Relaxed structures from a DFT study of Al(hfac) adsorbed on Ru(0001)

They can include metastable forms and reference structures, such as a clean host or a free molecule. Learned potentials proposed many of the starting structures, and made any amorphous part.

A slab (AlC5F6HO2Ru100), relaxed in rev-vdW-DF2 with the first 50 atoms held:
115
Lattice="13.5531 0 0 -6.7765 11.7373 0 0 0 27.5" pbc="T T F"
Ru 0 1.565 6
Ru 2.711 1.565 6
Ru 5.421 1.565 6
Ru 8.132 1.565 6
Ru 10.842 1.565 6
Ru -1.355 3.912 6
Ru 1.355 3.912 6
Ru 4.066 3.912 6
Ru 6.777 3.912 6
Ru 9.487 3.912 6
Ru -2.711 6.26 6
Ru 0 6.26 6
Ru 2.711 6.26 6
Ru 5.421 6.26 6
Ru 8.132 6.26 6
Ru -4.066 8.607 6
Ru -1.355 8.607 6
Ru 1.355 8.607 6
Ru 4.066 8.607 6
Ru 6.776 8.607 6
Ru -5.421 10.955 6
Ru -2.711 10.955 6
Ru 0 10.955 6
Ru 2.711 10.955 6
Ru 5.421 10.955 6
Ru 1.355 0.782 8.138
Ru 4.066 0.782 8.138
Ru 6.777 0.782 8.138
Ru 9.487 0.782 8.138
Ru 12.198 0.782 8.138
Ru 0 3.13 8.138
Ru 2.711 3.13 8.138
Ru 5.421 3.13 8.138
Ru 8.132 3.13 8.138
Ru 10.843 3.13 8.138
Ru -1.355 5.477 8.138
Ru 1.355 5.477 8.138
Ru 4.066 5.477 8.138
Ru 6.777 5.477 8.138
Ru 9.487 5.477 8.138
Ru -2.711 7.825 8.138
Ru 0 7.825 8.138
Ru 2.711 7.825 8.138
Ru 5.421 7.825 8.138
Ru 8.132 7.825 8.138
Ru -4.066 10.172 8.138
Ru -1.355 10.172 8.138
Ru 1.355 10.172 8.138
Ru 4.066 10.172 8.138
Ru 6.777 10.172 8.138
Ru 4.092 3.934 10.242
Ru 2.708 1.532 10.255
Ru -0.007 1.555 10.273
Ru 5.408 1.553 10.281
Ru 8.129 1.565 10.281
Ru 10.833 1.564 10.276
Ru -1.349 3.917 10.292
Ru 1.342 3.919 10.288
Ru 6.79 3.916 10.278
Ru 9.492 3.912 10.278
Ru -2.709 6.258 10.282
Ru -0.006 6.267 10.269
Ru 2.709 6.264 10.264
Ru 5.426 6.266 10.276
Ru 8.133 6.262 10.274
Ru -4.063 8.605 10.285
Ru -1.352 8.608 10.284
Ru 1.354 8.604 10.274
Ru 4.06 8.605 10.278
Ru 6.775 8.608 10.28
Ru -5.418 10.954 10.274
Ru -2.711 10.959 10.262
Ru -0.006 10.957 10.276
Ru 2.706 10.955 10.27
Ru 5.42 10.955 10.274
Ru 6.781 0.773 12.341
Ru 9.46 0.779 12.335
Ru 12.14 0.764 12.333
Ru 2.812 3.141 12.252
Ru 8.15 3.131 12.341
Ru 10.825 3.139 12.334
Ru 5.471 3.161 12.319
Ru -1.367 5.488 12.347
Ru 4.092 5.508 12.328
Ru 6.781 5.482 12.339
Ru 9.492 5.478 12.342
Ru -2.706 7.823 12.342
Ru -0.005 7.84 12.344
Ru 2.712 7.824 12.342
Ru 5.422 7.829 12.34
Ru 8.136 7.83 12.341
Ru -4.061 10.139 12.332
Ru 6.765 10.138 12.335
Ru -1.357 10.172 12.343
Ru 1.352 10.172 12.34
Ru 4.05 10.155 12.331
Ru 4.053 0.843 12.445
Ru -0.035 3.095 12.371
Ru 1.353 5.509 12.402
Ru 1.302 0.722 12.475
C 3.417 1.593 14.424
O 3.157 2.998 14.37
Al 1.621 4.019 14.377
C 2.19 0.78 14.51
C 0.835 1.278 14.522
O 0.465 2.631 14.578
F 12.105 0.714 14.952
H -4.449 11.526 14.95
F 6.831 10.891 15.317
C -0.154 0.491 15.361
F 5.556 2.043 15.396
C 4.405 1.35 15.558
F 4.716 0.038 15.681
F -0.101 0.866 16.658
F 3.877 1.747 16.754

A slab (AlC5F6HO2Ru100), relaxed in rev-vdW-DF2 with the first 50 atoms held:
115
Lattice="13.5531 0 0 -6.7765 11.7373 0 0 0 27.5" pbc="T T F"
Ru 0 1.565 6
Ru 2.711 1.565 6
Ru 5.421 1.565 6
Ru 8.132 1.565 6
Ru 10.842 1.565 6
Ru -1.355 3.912 6
Ru 1.355 3.912 6
Ru 4.066 3.912 6
Ru 6.777 3.912 6
Ru 9.487 3.912 6
Ru -2.711 6.26 6
Ru 0 6.26 6
Ru 2.711 6.26 6
Ru 5.421 6.26 6
Ru 8.132 6.26 6
Ru -4.066 8.607 6
Ru -1.355 8.607 6
Ru 1.355 8.607 6
Ru 4.066 8.607 6
Ru 6.776 8.607 6
Ru -5.421 10.955 6
Ru -2.711 10.955 6
Ru 0 10.955 6
Ru 2.711 10.955 6
Ru 5.421 10.955 6
Ru 1.355 0.782 8.138
Ru 4.066 0.782 8.138
Ru 6.777 0.782 8.138
Ru 9.487 0.782 8.138
Ru 12.198 0.782 8.138
Ru 0 3.13 8.138
Ru 2.711 3.13 8.138
Ru 5.421 3.13 8.138
Ru 8.132 3.13 8.138
Ru 10.843 3.13 8.138
Ru -1.355 5.477 8.138
Ru 1.355 5.477 8.138
Ru 4.066 5.477 8.138
Ru 6.777 5.477 8.138
Ru 9.487 5.477 8.138
Ru -2.711 7.825 8.138
Ru 0 7.825 8.138
Ru 2.711 7.825 8.138
Ru 5.421 7.825 8.138
Ru 8.132 7.825 8.138
Ru -4.066 10.172 8.138
Ru -1.355 10.172 8.138
Ru 1.355 10.172 8.138
Ru 4.066 10.172 8.138
Ru 6.777 10.172 8.138
Ru 0.002 1.566 10.276
Ru 2.706 1.567 10.275
Ru 5.415 1.571 10.26
Ru 8.133 1.564 10.285
Ru 10.848 1.57 10.257
Ru -1.355 3.916 10.28
Ru 1.354 3.913 10.279
Ru 4.061 3.916 10.279
Ru 6.771 3.914 10.273
Ru 9.49 3.913 10.271
Ru -2.711 6.262 10.277
Ru -0.001 6.262 10.28
Ru 2.71 6.261 10.279
Ru 5.42 6.262 10.277
Ru 8.131 6.261 10.275
Ru -4.067 8.607 10.277
Ru -1.358 8.605 10.276
Ru 1.353 8.605 10.283
Ru 4.067 8.606 10.278
Ru 6.776 8.607 10.276
Ru 0.003 10.95 10.259
Ru 2.707 10.948 10.258
Ru -5.422 10.956 10.276
Ru -2.713 10.955 10.274
Ru 5.42 10.955 10.274
Ru 1.354 0.784 12.344
Ru 4.068 0.782 12.339
Ru 6.728 0.779 12.348
Ru 12.199 0.781 12.339
Ru 0.002 3.129 12.343
Ru 2.708 3.129 12.343
Ru 5.414 3.131 12.343
Ru 10.847 3.131 12.342
Ru -1.358 5.478 12.344
Ru 1.354 5.479 12.344
Ru 4.066 5.479 12.344
Ru 6.776 5.477 12.342
Ru 9.487 5.475 12.339
Ru -2.712 7.826 12.344
Ru -0.002 7.829 12.344
Ru 2.713 7.826 12.344
Ru 5.421 7.827 12.344
Ru 8.133 7.824 12.342
Ru -4.065 10.173 12.341
Ru -1.352 10.177 12.339
Ru 1.354 10.174 12.346
Ru 4.066 10.175 12.34
Ru 6.775 10.173 12.341
Ru 9.529 0.77 12.363
Ru 8.122 3.158 12.354
Al 8.193 1.284 14.392
O 8.298 2.76 15.504
O 7.534 0.212 15.737
F 6.95 5.194 16.079
C 7.537 2.95 16.527
C 6.86 0.64 16.748
F -1.554 10.676 16.676
C 7.52 4.402 17.017
C 6.773 1.971 17.162
F 8.774 4.845 17.231
C -0.662 11.269 17.498
F 0.204 10.329 17.928
H 6.161 2.232 18.02
F 6.819 4.541 18.162
F 5.444 0.01 18.569

A slab (AlC5F6HO2Ru100), relaxed in rev-vdW-DF2 with the first 50 atoms held:
115
Lattice="13.5531 0 0 -6.7765 11.7373 0 0 0 27.5" pbc="T T F"
Ru 0 1.565 6
Ru 2.711 1.565 6
Ru 5.421 1.565 6
Ru 8.132 1.565 6
Ru 10.842 1.565 6
Ru -1.355 3.912 6
Ru 1.355 3.912 6
Ru 4.066 3.912 6
Ru 6.777 3.912 6
Ru 9.487 3.912 6
Ru -2.711 6.26 6
Ru 0 6.26 6
Ru 2.711 6.26 6
Ru 5.421 6.26 6
Ru 8.132 6.26 6
Ru -4.066 8.607 6
Ru -1.355 8.607 6
Ru 1.355 8.607 6
Ru 4.066 8.607 6
Ru 6.776 8.607 6
Ru -5.421 10.955 6
Ru -2.711 10.955 6
Ru 0 10.955 6
Ru 2.711 10.955 6
Ru 5.421 10.955 6
Ru 1.355 0.782 8.138
Ru 4.066 0.782 8.138
Ru 6.777 0.782 8.138
Ru 9.487 0.782 8.138
Ru 12.198 0.782 8.138
Ru 0 3.13 8.138
Ru 2.711 3.13 8.138
Ru 5.421 3.13 8.138
Ru 8.132 3.13 8.138
Ru 10.843 3.13 8.138
Ru -1.355 5.477 8.138
Ru 1.355 5.477 8.138
Ru 4.066 5.477 8.138
Ru 6.777 5.477 8.138
Ru 9.487 5.477 8.138
Ru -2.711 7.825 8.138
Ru 0 7.825 8.138
Ru 2.711 7.825 8.138
Ru 5.421 7.825 8.138
Ru 8.132 7.825 8.138
Ru -4.066 10.172 8.138
Ru -1.355 10.172 8.138
Ru 1.355 10.172 8.138
Ru 4.066 10.172 8.138
Ru 6.777 10.172 8.138
Ru -0.008 1.572 10.278
Ru 2.708 1.569 10.275
Ru 5.431 1.565 10.276
Ru 8.129 1.563 10.281
Ru 10.843 1.566 10.274
Ru -1.352 3.915 10.281
Ru 1.357 3.915 10.273
Ru 4.064 3.916 10.268
Ru 6.774 3.914 10.275
Ru 9.486 3.909 10.277
Ru -2.719 6.246 10.271
Ru 8.134 6.25 10.252
Ru 0.002 6.259 10.271
Ru 2.713 6.26 10.269
Ru 5.422 6.262 10.269
Ru -4.066 8.622 10.277
Ru -1.341 8.618 10.265
Ru 1.357 8.615 10.277
Ru 4.066 8.606 10.276
Ru 6.766 8.621 10.253
Ru -5.426 10.944 10.281
Ru -0.013 10.947 10.29
Ru -2.707 10.951 10.292
Ru 2.709 10.955 10.282
Ru 5.415 10.959 10.278
Ru 1.317 0.801 12.331
Ru 4.087 0.834 12.325
Ru 6.798 0.801 12.34
Ru 9.492 0.785 12.34
Ru 12.185 0.786 12.335
Ru -0.001 3.146 12.34
Ru 5.435 3.15 12.331
Ru 8.127 3.125 12.34
Ru 10.842 3.132 12.339
Ru 2.708 3.158 12.321
Ru -1.353 5.45 12.326
Ru 1.363 5.469 12.332
Ru 4.07 5.479 12.337
Ru 6.78 5.479 12.335
Ru 9.481 5.459 12.341
Ru -2.663 7.801 12.314
Ru 0.053 7.801 12.327
Ru 2.731 7.824 12.332
Ru 5.422 7.828 12.336
Ru 8.084 7.787 12.344
Ru 1.382 10.186 12.344
Ru 4.065 10.169 12.342
Ru 6.753 10.16 12.339
Ru -4.072 10.28 12.44
Ru -1.341 10.15 12.554
O -2.466 8.055 14.447
Al -4.316 8.309 14.392
C -1.63 9.177 14.527
C -2.192 10.491 14.586
C -3.687 10.649 14.633
F 3.58 1.263 14.805
F 1.457 0.677 14.922
F 0.22 7.737 14.965
H -1.579 11.253 15.078
C 2.724 0.263 15.237
C -0.443 8.857 15.41
O -4.369 9.71 15.44
F 0.456 9.863 15.47
F 2.806 0.27 16.574
F -0.836 8.583 16.673

A slab (AlC5F6HO2Ru100), relaxed in rev-vdW-DF2 with the first 50 atoms held:
115
Lattice="13.5531 0 0 -6.7765 11.7373 0 0 0 27.5" pbc="T T F"
Ru 0 1.565 6
Ru 2.711 1.565 6
Ru 5.421 1.565 6
Ru 8.132 1.565 6
Ru 10.842 1.565 6
Ru -1.355 3.912 6
Ru 1.355 3.912 6
Ru 4.066 3.912 6
Ru 6.777 3.912 6
Ru 9.487 3.912 6
Ru -2.711 6.26 6
Ru 0 6.26 6
Ru 2.711 6.26 6
Ru 5.421 6.26 6
Ru 8.132 6.26 6
Ru -4.066 8.607 6
Ru -1.355 8.607 6
Ru 1.355 8.607 6
Ru 4.066 8.607 6
Ru 6.776 8.607 6
Ru -5.421 10.955 6
Ru -2.711 10.955 6
Ru 0 10.955 6
Ru 2.711 10.955 6
Ru 5.421 10.955 6
Ru 1.355 0.782 8.138
Ru 4.066 0.782 8.138
Ru 6.777 0.782 8.138
Ru 9.487 0.782 8.138
Ru 12.198 0.782 8.138
Ru 0 3.13 8.138
Ru 2.711 3.13 8.138
Ru 5.421 3.13 8.138
Ru 8.132 3.13 8.138
Ru 10.843 3.13 8.138
Ru -1.355 5.477 8.138
Ru 1.355 5.477 8.138
Ru 4.066 5.477 8.138
Ru 6.777 5.477 8.138
Ru 9.487 5.477 8.138
Ru -2.711 7.825 8.138
Ru 0 7.825 8.138
Ru 2.711 7.825 8.138
Ru 5.421 7.825 8.138
Ru 8.132 7.825 8.138
Ru -4.066 10.172 8.138
Ru -1.355 10.172 8.138
Ru 1.355 10.172 8.138
Ru 4.066 10.172 8.138
Ru 6.777 10.172 8.138
Ru 0 1.565 10.277
Ru 2.703 1.568 10.279
Ru 5.41 1.57 10.258
Ru 8.139 1.572 10.26
Ru 10.843 1.567 10.281
Ru -1.358 3.912 10.282
Ru 1.355 3.911 10.282
Ru 4.066 3.915 10.278
Ru 6.775 3.912 10.273
Ru 9.485 3.916 10.279
Ru -2.712 6.258 10.278
Ru -0.007 6.264 10.266
Ru 2.708 6.256 10.281
Ru 5.422 6.261 10.272
Ru 8.131 6.263 10.276
Ru -4.066 8.605 10.281
Ru -1.35 8.593 10.253
Ru 1.351 8.594 10.275
Ru 4.07 8.609 10.28
Ru 6.777 8.606 10.278
Ru -5.43 10.956 10.274
Ru -2.719 10.97 10.262
Ru 0 10.957 10.28
Ru 2.709 10.963 10.284
Ru 5.417 10.953 10.281
Ru 1.354 0.783 12.341
Ru 4.056 0.787 12.344
Ru 9.498 0.799 12.345
Ru 12.196 0.783 12.343
Ru -0.004 3.126 12.341
Ru 2.71 3.138 12.344
Ru 5.419 3.129 12.339
Ru 8.131 3.138 12.34
Ru 10.845 3.136 12.343
Ru 1.35 5.45 12.334
Ru -1.363 5.471 12.336
Ru 4.08 5.462 12.336
Ru 6.776 5.477 12.341
Ru 9.483 5.472 12.345
Ru -2.711 7.824 12.349
Ru 2.748 7.801 12.34
Ru 5.439 7.821 12.339
Ru 8.134 7.823 12.341
Ru -4.08 10.181 12.335
Ru -1.437 10.16 12.302
Ru 4.089 10.186 12.334
Ru 6.767 10.171 12.343
Ru 6.783 0.828 12.368
Ru 0.024 7.852 12.422
Ru 1.359 10.151 12.352
Al -0.187 11.27 14.421
C 0.324 8.494 14.501
O 0.917 9.802 14.459
F 2.573 7.698 14.818
C -1.044 8.457 15.076
H -1.504 7.471 15.161
C 1.282 7.643 15.327
F 0.929 6.339 15.366
C -1.707 9.517 15.638
F -4.006 10.113 15.577
O -1.29 10.781 15.732
F -3.535 8.052 16.141
C -3.098 9.33 16.226
F 1.387 8.072 16.602
F -3.121 9.691 17.527
